Relaxed structures from a DFT study of MeOH adsorbed on Si0.5Ge0.5(100)-(2×1), with one H on each dimer atom

They can include metastable forms and reference structures, such as a clean host or a free molecule. Learned potentials proposed many of the starting structures, and made any amorphous part.

A slab (CGe28H28OSi28), relaxed in r2SCAN+rVV10 with the first 32 atoms held:
86
Lattice="11.0667 0 0 0 11.0667 0 0 0 28" pbc="T T F"
H 3.598 0.842 5.015
H 9.121 0.841 5.006
H 4.704 1.916 5.021
H 10.257 1.954 5.036
H 0.807 3.582 5.037
H 6.372 3.599 5.017
H 1.93 4.685 5.029
H 7.483 4.721 5.046
H 9.133 6.326 5.044
H 3.584 6.371 5
H 4.724 7.489 5.036
H 10.237 7.505 5.044
H 0.831 9.102 5.049
H 6.342 9.119 5.042
H 1.928 10.234 5.017
H 7.467 10.225 5.018
Ge 2.767 0 5.959
Ge 8.3 0 5.959
Si 0 2.767 5.959
Ge 5.533 2.767 5.959
Ge 2.767 5.533 5.959
Si 8.3 5.533 5.959
Si 0 8.3 5.959
Si 5.533 8.3 5.959
Si 1.383 1.383 7.343
Ge 6.917 1.383 7.343
Si 4.15 4.15 7.343
Ge 9.683 4.15 7.343
Si 1.383 6.917 7.343
Si 6.917 6.917 7.343
Ge 4.15 9.683 7.343
Ge 9.683 9.683 7.343
Si 2.723 2.807 8.672
Si 0.049 5.514 8.704
Ge 5.533 5.536 8.719
Ge 2.751 8.279 8.743
Si 8.259 8.303 8.688
Si 5.552 11.046 8.715
Ge 11.065 0.044 8.761
Ge 8.334 2.738 8.787
Ge 4.115 1.382 9.98
Ge 9.668 6.906 9.99
Si 1.366 4.126 10.133
Si 6.935 4.165 10.054
Si 1.391 9.699 10.061
Si 9.713 1.392 10.231
Ge 4.163 6.922 10.22
Ge 6.913 9.668 10.171
Ge 5.526 2.783 11.353
Si 8.281 5.544 11.352
Ge 11.038 8.34 11.377
Si 2.77 11.054 11.354
Si 0.038 2.756 11.577
Ge 2.724 5.496 11.609
Si 5.542 8.307 11.639
Ge 8.346 11.053 11.649
Si 1.459 1.28 12.82
Ge 9.639 4.238 12.842
Si 6.994 6.84 12.84
Si 4.086 9.774 12.835
Ge 6.814 1.438 12.911
Ge 4.217 4.079 12.939
Ge 1.283 6.989 12.919
Si 9.775 9.615 12.954
Si 4.99 0.461 14.108
Ge 3.254 2.179 14.138
Ge 7.764 3.336 14.129
Si 6.053 5.085 14.102
Si 10.526 6.047 14.13
Ge 8.797 7.773 14.132
Ge 2.273 8.871 14.117
Si 0.524 10.588 14.085
H 8.081 0.864 15.405
H 5.343 0.061 15.502
H 5.722 5.485 15.502
H 10.871 5.638 15.525
H 0.242 11.007 15.487
O 8.411 11.031 15.509
H 2.828 2.525 15.574
H 8.163 2.984 15.583
H 8.356 8.091 15.566
H 2.678 8.524 15.56
C 8.735 10.846 16.882
H 9.237 9.883 16.964
H 9.414 0.556 17.246
H 7.836 10.826 17.507

A slab (CGe28H28OSi28), relaxed in r2SCAN+rVV10 with the first 32 atoms held:
86
Lattice="11.0667 0 0 0 11.0667 0 0 0 28" pbc="T T F"
H 3.598 0.842 5.015
H 9.121 0.841 5.006
H 4.704 1.916 5.021
H 10.257 1.954 5.036
H 0.807 3.582 5.037
H 6.372 3.599 5.017
H 1.93 4.685 5.029
H 7.483 4.721 5.046
H 9.133 6.326 5.044
H 3.584 6.371 5
H 4.724 7.489 5.036
H 10.237 7.505 5.044
H 0.831 9.102 5.049
H 6.342 9.119 5.042
H 1.928 10.234 5.017
H 7.467 10.225 5.018
Ge 2.767 0 5.959
Ge 8.3 0 5.959
Si 0 2.767 5.959
Ge 5.533 2.767 5.959
Ge 2.767 5.533 5.959
Si 8.3 5.533 5.959
Si 0 8.3 5.959
Si 5.533 8.3 5.959
Si 1.383 1.383 7.343
Ge 6.917 1.383 7.343
Si 4.15 4.15 7.343
Ge 9.683 4.15 7.343
Si 1.383 6.917 7.343
Si 6.917 6.917 7.343
Ge 4.15 9.683 7.343
Ge 9.683 9.683 7.343
Si 2.724 2.806 8.674
Si 0.05 5.512 8.703
Ge 5.534 5.533 8.72
Ge 2.753 8.279 8.741
Si 8.258 8.304 8.689
Si 5.551 11.047 8.715
Ge 11.063 0.045 8.761
Ge 8.333 2.739 8.787
Ge 4.119 1.385 9.983
Ge 9.666 6.901 9.986
Si 1.366 4.126 10.134
Si 6.931 4.16 10.059
Si 1.393 9.7 10.056
Si 9.712 1.394 10.232
Ge 4.164 6.92 10.219
Ge 6.913 9.672 10.171
Ge 5.54 2.768 11.365
Si 8.281 5.541 11.352
Ge 11.045 8.331 11.366
Si 2.768 11.057 11.352
Si 0.034 2.76 11.579
Ge 2.729 5.491 11.61
Si 5.541 8.31 11.635
Ge 8.341 11.06 11.651
Si 1.457 1.283 12.82
Ge 9.628 4.233 12.85
Si 6.989 6.837 12.835
Si 4.084 9.777 12.831
Ge 6.831 1.441 12.948
Ge 4.227 4.077 12.937
Ge 1.288 6.987 12.917
Si 9.786 9.615 12.93
Si 4.985 0.464 14.107
Ge 3.252 2.185 14.139
Si 6.062 5.081 14.106
Si 10.534 6.04 14.127
Ge 8.808 7.767 14.107
Ge 2.274 8.873 14.115
Si 0.522 10.587 14.079
Ge 7.77 3.33 14.164
O 8.315 0.012 15.414
H 7.756 10.297 15.371
H 5.317 0.042 15.502
H 5.714 5.501 15.496
H 10.866 5.649 15.528
H 8.371 8.117 15.546
H 0.216 10.996 15.479
H 2.826 2.525 15.577
H 8.174 3.02 15.613
H 2.678 8.527 15.559
C 8.639 0.236 16.782
H 9.316 1.088 16.809
H 9.147 10.439 17.223
H 7.748 0.474 17.372

A slab (CGe28H28OSi28), relaxed in r2SCAN+rVV10 with the first 32 atoms held:
86
Lattice="11.0667 0 0 0 11.0667 0 0 0 28" pbc="T T F"
H 3.598 0.842 5.015
H 9.121 0.841 5.006
H 4.704 1.916 5.021
H 10.257 1.954 5.036
H 0.807 3.582 5.037
H 6.372 3.599 5.017
H 1.93 4.685 5.029
H 7.483 4.721 5.046
H 9.133 6.326 5.044
H 3.584 6.371 5
H 4.724 7.489 5.036
H 10.237 7.505 5.044
H 0.831 9.102 5.049
H 6.342 9.119 5.042
H 1.928 10.234 5.017
H 7.467 10.225 5.018
Ge 2.767 0 5.959
Ge 8.3 0 5.959
Si 0 2.767 5.959
Ge 5.533 2.767 5.959
Ge 2.767 5.533 5.959
Si 8.3 5.533 5.959
Si 0 8.3 5.959
Si 5.533 8.3 5.959
Si 1.383 1.383 7.343
Ge 6.917 1.383 7.343
Si 4.15 4.15 7.343
Ge 9.683 4.15 7.343
Si 1.383 6.917 7.343
Si 6.917 6.917 7.343
Ge 4.15 9.683 7.343
Ge 9.683 9.683 7.343
Si 2.724 2.806 8.673
Si 0.05 5.513 8.703
Ge 5.533 5.535 8.719
Ge 2.753 8.279 8.742
Si 8.258 8.303 8.689
Si 5.551 11.046 8.715
Ge 11.064 0.045 8.761
Ge 8.333 2.739 8.787
Ge 4.119 1.385 9.983
Ge 9.668 6.904 9.988
Si 1.367 4.126 10.133
Si 6.933 4.163 10.057
Si 1.394 9.7 10.057
Si 9.711 1.392 10.231
Ge 4.165 6.921 10.22
Ge 6.911 9.669 10.172
Ge 5.538 2.773 11.361
Si 8.28 5.544 11.351
Ge 11.044 8.336 11.37
Si 2.771 11.055 11.353
Si 0.036 2.758 11.574
Ge 2.729 5.493 11.61
Si 5.541 8.308 11.64
Ge 8.342 11.056 11.651
Si 1.459 1.283 12.818
Ge 9.635 4.237 12.841
Si 6.994 6.84 12.842
Si 4.086 9.778 12.836
Ge 6.82 1.433 12.936
Ge 4.223 4.075 12.938
Ge 1.285 6.986 12.918
Si 9.777 9.608 12.94
Si 4.99 0.46 14.116
Ge 3.254 2.179 14.139
Ge 7.766 3.336 14.14
Si 6.056 5.085 14.105
Si 10.528 6.043 14.126
Ge 8.804 7.771 14.127
Ge 2.275 8.868 14.117
Si 0.524 10.583 14.074
H 8.849 0.823 15.32
O 8.338 0.011 15.409
H 5.32 0.05 15.511
H 5.72 5.489 15.502
H 10.871 5.636 15.521
H 0.216 11.005 15.474
H 2.823 2.525 15.573
H 8.184 3.003 15.59
H 8.379 8.099 15.564
H 2.673 8.528 15.564
C 8.114 10.859 16.797
H 7.467 9.987 16.875
H 7.611 0.646 17.262
H 9.048 10.654 17.328

A slab (CGe28H28OSi28), relaxed in r2SCAN+rVV10 with the first 32 atoms held:
86
Lattice="11.0667 0 0 0 11.0667 0 0 0 28" pbc="T T F"
H 3.598 0.842 5.015
H 9.121 0.841 5.006
H 4.704 1.916 5.021
H 10.257 1.954 5.036
H 0.807 3.582 5.037
H 6.372 3.599 5.017
H 1.93 4.685 5.029
H 7.483 4.721 5.046
H 9.133 6.326 5.044
H 3.584 6.371 5
H 4.724 7.489 5.036
H 10.237 7.505 5.044
H 0.831 9.102 5.049
H 6.342 9.119 5.042
H 1.928 10.234 5.017
H 7.467 10.225 5.018
Ge 2.767 0 5.959
Ge 8.3 0 5.959
Si 0 2.767 5.959
Ge 5.533 2.767 5.959
Ge 2.767 5.533 5.959
Si 8.3 5.533 5.959
Si 0 8.3 5.959
Si 5.533 8.3 5.959
Si 1.383 1.383 7.343
Ge 6.917 1.383 7.343
Si 4.15 4.15 7.343
Ge 9.683 4.15 7.343
Si 1.383 6.917 7.343
Si 6.917 6.917 7.343
Ge 4.15 9.683 7.343
Ge 9.683 9.683 7.343
Si 2.725 2.806 8.674
Si 0.05 5.513 8.702
Ge 5.534 5.535 8.721
Ge 2.755 8.278 8.742
Si 8.257 8.303 8.689
Si 5.549 11.045 8.715
Ge 11.065 0.045 8.76
Ge 8.332 2.741 8.786
Ge 4.116 1.381 9.985
Ge 9.663 6.898 9.985
Si 1.369 4.129 10.133
Si 6.935 4.166 10.059
Si 1.399 9.704 10.056
Si 9.714 1.397 10.227
Ge 4.167 6.924 10.223
Ge 6.898 9.659 10.171
Ge 5.534 2.776 11.358
Si 8.277 5.548 11.361
Ge 11.054 8.324 11.355
Si 2.775 11.052 11.362
Si 0.037 2.764 11.574
Ge 2.733 5.496 11.611
Ge 8.334 11.054 11.627
Si 5.535 8.305 11.659
Si 1.456 1.288 12.814
Ge 9.633 4.233 12.844
Ge 6.826 1.434 12.923
Ge 4.231 4.081 12.942
Si 6.985 6.831 12.862
Ge 1.291 6.992 12.922
Si 9.78 9.609 12.9
Si 4.078 9.772 12.862
Si 4.983 0.475 14.109
Ge 3.249 2.192 14.136
Ge 7.78 3.312 14.15
Si 6.072 5.062 14.121
Si 10.538 6.04 14.125
Ge 8.817 7.772 14.107
Ge 2.251 8.885 14.129
Si 0.5 10.597 14.063
O 5.495 8.282 15.348
H 6.262 8.86 15.272
H 5.343 0.099 15.51
H 5.735 5.424 15.526
H 10.871 5.652 15.527
H 8.419 8.153 15.549
H 0.146 11.011 15.454
H 2.826 2.532 15.575
H 8.193 2.963 15.59
H 2.602 8.549 15.585
C 5.266 8.052 16.735
H 4.441 7.346 16.804
H 6.144 7.614 17.22
H 4.984 8.974 17.254
